Relaxed crystal structures

TlGaTe2 (I4/mcm), relaxed in r2SCAN:
{"group": "I4/mcm", "cell": {"a": 8.591, "c": 6.885}, "sites": [["Tl", "4a", 0, 0, 0.25], ["Ga", "4b", 0, 0.5, 0.25], ["Te", "8h", 0.1664, 0.6664, 0]]}

Ga7Te10 (R32), relaxed in r2SCAN:
{"group": "R32", "cell": {"a": 14.593, "c": 18.036}, "sites": [["Ga", "6c", 0, 0, 0.0691], ["Ga", "18f", 0.0065, 0.4156, 0.7491], ["Ga", "18f", 0.0762, 0.1921, 0.2701], ["Te", "6c", 0, 0, 0.3313], ["Te", "9d", 0.5824, 0, 0], ["Te", "9e", 0.1767, 0, 0.5], ["Te", "18f", 0.0317, 0.4668, 0.3934], ["Te", "18f", 0.0572, 0.8674, 0.1287]]}
